Relaxed structures from a DFT study of the reaction Mo(CO)6 → Mo(CO)5* + CO (neutral ligand's displacement) on hydroxylated monoclinic HfO2(-111), with 2.3 terminal OH and 2.3 bridging OH per nm²

They can include metastable forms and reference structures, such as a clean host or a free molecule. Learned potentials proposed many of the starting structures, and made any amorphous part.

A slab (C5H12Hf36MoO83), relaxed in r2SCAN+rVV10 with the first 45 atoms held:
137
Lattice="11.8704 0 0 -4.9449 11.0328 0 0 0 30" pbc="T T F"
H 5.751 0.775 6.004
H 0.148 4.439 6
H 6.411 8.122 6.001
O 6.536 0.742 6.556
O 0.933 4.409 6.553
O 7.196 8.091 6.554
H 7.313 2.317 6.789
H 1.708 5.995 6.787
H -3.897 9.674 6.787
O 7.827 3.063 7.194
O 2.221 6.74 7.193
O -3.384 10.418 7.194
O 10.59 0.437 7.717
O 4.985 4.115 7.717
O -0.62 7.793 7.717
O 4.18 0.523 7.891
O -1.425 4.201 7.891
O 4.84 7.878 7.891
O 1.743 1.992 8.309
Hf 9.5 2.307 8.263
O 8.008 5.67 8.308
Hf 3.895 5.984 8.263
O 2.403 9.348 8.307
Hf -1.71 9.662 8.263
Hf 6.26 0.164 8.485
O 8.253 0.694 8.528
Hf 3.756 2.563 8.468
Hf 0.655 3.841 8.484
O 2.648 4.372 8.528
Hf -1.849 6.241 8.467
Hf 6.92 7.519 8.484
O -2.957 8.05 8.527
Hf 4.416 9.918 8.467
Hf 0.508 0.409 8.787
Hf 6.774 4.087 8.787
Hf 1.168 7.764 8.787
O 5.817 2.115 9.188
O 0.213 5.793 9.187
O 6.478 9.47 9.187
O -0.555 2.245 9.378
O 5.71 5.923 9.378
O 0.105 9.6 9.378
O 8.502 3.201 9.729
O 2.897 6.879 9.728
O -2.708 10.556 9.728
O 3.7 2.767 10.433
O -1.905 6.447 10.432
O 4.363 10.128 10.44
O 6.617 0.144 10.794
O 1.01 3.824 10.783
O 7.272 7.52 10.792
O 0.206 0.294 10.944
O 6.468 3.979 10.941
O 0.864 7.655 10.937
Hf 5.494 1.978 11.295
Hf -0.111 5.653 11.291
Hf 6.143 9.338 11.306
Hf -0.265 2.276 11.545
Hf 0.392 9.632 11.545
O 4.223 0.413 11.61
O -1.379 4.091 11.607
Hf 5.993 5.964 11.562
O 4.879 7.77 11.604
O 9.632 1.676 11.687
Hf 8.512 3.496 11.745
O 4.024 5.358 11.685
O -1.594 9.039 11.675
Hf 2.908 7.17 11.756
Hf -2.697 10.853 11.751
Hf 8.37 0.113 12.001
Hf 2.756 3.794 11.984
Hf -2.851 7.474 11.98
O 8.032 5.483 12.332
O 1.777 1.791 12.352
O 2.427 9.143 12.359
O 7.242 1.952 12.498
O 1.633 5.627 12.498
O -3.986 9.308 12.543
O 4.546 3.001 12.84
O -1.057 6.684 12.837
O 5.212 10.329 12.888
O -0.259 2.552 13.567
O 5.993 6.264 13.597
O 0.363 9.884 13.573
O 8.807 3.549 13.895
O 3.212 7.186 13.934
O -2.406 10.877 13.919
O 2.425 3.654 14.081
O -3.174 7.344 14.082
O 3.071 11.017 14.086
Hf 1.471 1.686 14.512
Hf 7.745 5.355 14.475
Hf 2.125 9.033 14.504
O 5.592 1.388 14.731
O 0.001 5.074 14.72
Hf 7.591 1.939 14.784
Hf 4.493 3.207 14.804
Hf 1.995 5.6 14.804
Hf -1.098 6.882 14.797
Hf -3.624 9.291 14.776
O 6.276 8.756 14.93
Hf 5.133 10.588 14.869
O 0.252 0.097 15.013
Hf -1.258 3.481 15.019
O 6.506 3.771 14.962
O 0.903 7.448 15
Hf -0.593 10.831 15.038
Hf 4.987 7.134 15.121
O 9.66 1.609 15.319
O 4.072 5.218 15.389
O -1.559 8.922 15.422
O 3.898 9.021 15.53
O 3.26 1.659 15.575
O -2.329 5.346 15.558
O 0.41 2.717 16.096
O 6.765 6.316 16.076
O 1.074 10.073 16.096
H 0.926 3.459 16.508
H 7.306 7.006 16.503
H 1.596 10.823 16.489
O 7.324 1.339 16.705
O 1.703 5.027 16.727
O -3.705 8.705 16.838
H -2.767 8.624 17.051
H 8.106 1.265 17.259
H 2.471 5.025 17.304
O 5.109 10.954 17.417
O 4.571 7.196 17.593
C 5.853 10.256 17.975
C 5.487 7.726 18.09
Mo 6.975 8.839 18.77
C -3.472 10.244 19.398
C 7.984 7.155 19.489
O 2.178 0.036 19.74
O 8.459 6.206 19.903
C 6.037 9.018 20.505
O 5.489 9.131 21.509

A slab (C5H12Hf36MoO83), relaxed in r2SCAN+rVV10 with the first 45 atoms held:
137
Lattice="11.8704 0 0 -4.9449 11.0328 0 0 0 30" pbc="T T F"
H 5.751 0.775 6.004
H 0.148 4.439 6
H 6.411 8.122 6.001
O 6.536 0.742 6.556
O 0.933 4.409 6.553
O 7.196 8.091 6.554
H 7.313 2.317 6.789
H 1.708 5.995 6.787
H -3.897 9.674 6.787
O 7.827 3.063 7.194
O 2.221 6.74 7.193
O -3.384 10.418 7.194
O 10.59 0.437 7.717
O 4.985 4.115 7.717
O -0.62 7.793 7.717
O 4.18 0.523 7.891
O -1.425 4.201 7.891
O 4.84 7.878 7.891
O 1.743 1.992 8.309
Hf 9.5 2.307 8.263
O 8.008 5.67 8.308
Hf 3.895 5.984 8.263
O 2.403 9.348 8.307
Hf -1.71 9.662 8.263
Hf 6.26 0.164 8.485
O 8.253 0.694 8.528
Hf 3.756 2.563 8.468
Hf 0.655 3.841 8.484
O 2.648 4.372 8.528
Hf -1.849 6.241 8.467
Hf 6.92 7.519 8.484
O -2.957 8.05 8.527
Hf 4.416 9.918 8.467
Hf 0.508 0.409 8.787
Hf 6.774 4.087 8.787
Hf 1.168 7.764 8.787
O 5.817 2.116 9.188
O 0.213 5.793 9.187
O 6.478 9.47 9.187
O -0.556 2.245 9.378
O 5.71 5.923 9.378
O 0.104 9.6 9.378
O 8.502 3.201 9.728
O 2.897 6.879 9.728
O -2.708 10.556 9.728
O 3.699 2.767 10.433
O -1.905 6.447 10.432
O 4.363 10.128 10.44
O 6.617 0.144 10.794
O 1.01 3.824 10.783
O 7.272 7.52 10.792
O 0.206 0.294 10.944
O 6.468 3.979 10.941
O 0.863 7.655 10.937
Hf 5.494 1.978 11.295
Hf -0.111 5.653 11.291
Hf 6.143 9.338 11.306
Hf -0.265 2.276 11.545
Hf 0.392 9.632 11.545
O 4.223 0.413 11.61
O -1.379 4.09 11.606
Hf 5.993 5.964 11.561
O 4.879 7.769 11.603
O 9.632 1.676 11.687
Hf 8.512 3.496 11.744
O 4.024 5.358 11.686
O -1.594 9.039 11.675
Hf 2.908 7.169 11.755
Hf -2.697 10.853 11.751
Hf 8.37 0.112 12.001
Hf 2.756 3.794 11.983
Hf -2.851 7.474 11.98
O 8.032 5.483 12.332
O 1.776 1.791 12.352
O 2.427 9.143 12.359
O 7.242 1.952 12.498
O 1.632 5.627 12.498
O -3.986 9.307 12.544
O 4.546 3 12.841
O -1.057 6.683 12.838
O 5.211 10.328 12.888
O -0.259 2.552 13.567
O 5.993 6.265 13.596
O 0.363 9.884 13.573
O 8.807 3.549 13.895
O 3.212 7.186 13.934
O -2.405 10.877 13.919
O 2.424 3.654 14.08
O -3.174 7.345 14.083
O 3.071 11.017 14.086
Hf 1.472 1.686 14.511
Hf 7.745 5.355 14.475
Hf 2.125 9.033 14.504
O 5.593 1.388 14.732
O 0.001 5.074 14.721
Hf 7.591 1.939 14.785
Hf 4.493 3.207 14.804
Hf 1.994 5.599 14.803
Hf -1.098 6.882 14.797
Hf -3.624 9.291 14.777
O 6.277 8.756 14.934
Hf 5.133 10.588 14.871
O 0.253 0.097 15.009
Hf -1.258 3.481 15.019
O 6.506 3.771 14.962
O 0.903 7.448 15
Hf -0.593 10.831 15.038
Hf 4.986 7.134 15.119
O 9.659 1.608 15.321
O 4.072 5.218 15.388
O -1.559 8.921 15.422
O 3.897 9.02 15.53
O 3.26 1.659 15.575
O -2.329 5.345 15.558
O 0.41 2.717 16.096
O 6.764 6.315 16.076
O 1.074 10.072 16.096
H 0.926 3.459 16.507
H 7.305 7.007 16.501
H 1.597 10.822 16.49
O 7.325 1.338 16.706
O 1.704 5.027 16.727
O -3.704 8.712 16.841
H -2.765 8.631 17.052
H 8.108 1.267 17.259
H 2.473 5.025 17.303
O 5.14 10.935 17.404
O 4.563 7.191 17.592
C 5.871 10.242 17.984
C 5.482 7.718 18.086
Mo 6.978 8.811 18.777
C 7.969 7.087 19.42
C -3.463 10.18 19.473
O 8.436 6.107 19.765
O -2.762 10.981 19.874
C 6.036 8.957 20.513
O 5.488 9.047 21.519

A slab (C5H12Hf36MoO83), relaxed in r2SCAN+rVV10 with the first 45 atoms held:
137
Lattice="11.8704 0 0 -4.9449 11.0328 0 0 0 30" pbc="T T F"
H 5.751 0.775 6.004
H 0.148 4.439 6
H 6.411 8.122 6.001
O 6.536 0.742 6.556
O 0.933 4.409 6.553
O 7.196 8.091 6.554
H 7.313 2.317 6.789
H 1.708 5.995 6.787
H -3.897 9.674 6.787
O 7.827 3.063 7.194
O 2.221 6.74 7.193
O -3.384 10.418 7.194
O 10.59 0.437 7.717
O 4.985 4.115 7.717
O -0.62 7.793 7.717
O 4.18 0.523 7.891
O -1.425 4.201 7.891
O 4.84 7.878 7.891
O 1.743 1.992 8.309
Hf 9.5 2.307 8.263
O 8.008 5.67 8.308
Hf 3.895 5.984 8.263
O 2.403 9.348 8.307
Hf -1.71 9.662 8.263
Hf 6.26 0.164 8.485
O 8.253 0.694 8.528
Hf 3.756 2.563 8.468
Hf 0.655 3.841 8.484
O 2.648 4.372 8.528
Hf -1.849 6.241 8.467
Hf 6.92 7.519 8.484
O -2.957 8.05 8.527
Hf 4.416 9.918 8.467
Hf 0.508 0.409 8.787
Hf 6.774 4.087 8.787
Hf 1.168 7.764 8.787
O 5.817 2.116 9.188
O 0.213 5.793 9.187
O 6.478 9.47 9.187
O -0.556 2.245 9.378
O 5.71 5.923 9.378
O 0.104 9.6 9.378
O 8.502 3.201 9.728
O 2.897 6.879 9.728
O -2.708 10.556 9.728
O 3.699 2.774 10.44
O -1.904 6.439 10.431
O 4.356 10.118 10.432
O 6.611 0.15 10.79
O 1.014 3.826 10.795
O 7.272 7.501 10.784
O 0.205 0.305 10.941
O 6.471 3.978 10.941
O 0.864 7.652 10.936
Hf 5.484 1.985 11.308
Hf -0.106 5.65 11.294
Hf 6.149 9.332 11.291
Hf 5.996 5.954 11.548
Hf 0.392 9.633 11.544
O 4.223 0.414 11.613
Hf -0.268 2.285 11.567
O -1.381 4.091 11.607
O 4.884 7.765 11.617
O 9.628 1.678 11.683
Hf 8.519 3.488 11.747
O 4.025 5.359 11.689
O -1.587 9.04 11.669
Hf -2.701 10.859 11.748
Hf 2.903 7.17 11.75
Hf 8.358 0.114 11.981
Hf 2.764 3.793 12.007
Hf -2.844 7.479 11.967
O 8.04 5.466 12.346
O 1.764 1.801 12.365
O 2.426 9.143 12.351
O 7.243 1.953 12.506
O 1.633 5.627 12.515
O -3.979 9.31 12.493
O -1.047 6.686 12.836
O 5.205 10.35 12.842
O 4.546 2.995 12.869
O -0.285 2.568 13.601
O 6.007 6.231 13.589
O 0.374 9.885 13.574
O 8.825 3.536 13.936
O 3.204 7.205 13.922
O -2.411 10.867 13.898
O 2.439 3.665 14.112
O -3.183 7.35 14.052
O 3.067 10.999 14.071
Hf 1.454 1.677 14.51
Hf 7.76 5.353 14.468
Hf 2.126 9.043 14.511
O 6.26 8.725 14.748
O 5.597 1.394 14.755
Hf 7.597 1.92 14.783
O -0.008 5.071 14.783
Hf 1.982 5.602 14.829
Hf -1.101 6.911 14.793
Hf -3.62 9.286 14.762
Hf 5.149 10.559 14.803
Hf 4.485 3.195 14.865
O 0.239 0.083 14.988
O 6.52 3.785 14.96
Hf 4.981 7.147 15.025
O 0.911 7.452 15.008
Hf -0.607 10.825 15.036
Hf -1.265 3.473 15.114
O 9.67 1.525 15.338
O 4.079 5.277 15.419
O -1.559 8.93 15.404
O 3.241 1.62 15.545
O -2.339 5.407 15.526
O 3.92 9.015 15.575
O 0.435 2.692 16.112
O 1.075 10.072 16.093
O 6.744 6.41 16.182
H 7.251 7.259 16.424
H 0.951 3.427 16.534
H 1.59 10.819 16.498
O 7.337 1.334 16.714
O 1.727 4.998 16.749
O 7.956 8.664 16.699
H 8.137 1.274 17.243
H -3.112 8.647 17.228
O 4.884 3.14 17.322
H 2.507 4.959 17.308
O 9.457 3.479 17.464
C 5.667 3.925 17.671
C 8.529 4.14 17.708
Mo 6.991 5.303 18.241
C 5.451 6.527 18.923
C 8.419 6.672 18.857
O 4.599 7.163 19.337
O -2.625 7.353 19.253
C 7.083 4.462 20.02
O 7.132 3.963 21.055
